Relaxed crystal structures

Ho3CoO6 (Cmc21), relaxed in r2SCAN+U:
{"group": "Cmc2_1", "cell": {"a": 8.781, "b": 10.971, "c": 5.381}, "sites": [["Ho", "4a", 0, 0.1022, 0], ["Ho", "8b", 0.1957, 0.3922, 0.0522], ["Co", "4a", 0, 0.314, 0.5789], ["O", "4a", 0, 0.2831, 0.2469], ["O", "4a", 0, 0.4604, 0.7497], ["O", "8b", 0.1577, 0.2366, 0.7675], ["O", "8b", 0.1606, 0.0172, 0.2776]]}

Co2As2O5 (Pccn), relaxed in r2SCAN+U:
{"group": "Pccn", "cell": {"a": 5.945, "b": 13.365, "c": 5.436}, "sites": [["Co", "8e", 0.1132, 0.5246, 0.2273], ["As", "8e", 0.0137, 0.1806, 0.8748], ["O", "4c", 0.25, 0.25, 0.2301], ["O", "8e", 0.0983, 0.5941, 0.8696], ["O", "8e", 0.1343, 0.076, 0.0227]]}

Co2Te3O8 (C2/c), relaxed in PBEsol:
{"group": "C2/c", "cell": {"a": 12.558, "b": 5.123, "c": 11.377, "beta": 98.92}, "sites": [["Co", "8f", 0.2315, 0.1939, 0.352], ["Te", "4e", 0, 0.8254, 0.25], ["Te", "8f", 0.1325, 0.1958, 0.0519], ["O", "8f", 0.0843, 0.0577, 0.359], ["O", "8f", 0.1124, 0.1372, 0.6339], ["O", "8f", 0.1976, 0.3686, 0.1959], ["O", "8f", 0.2357, 0.4942, 0.9707]]}
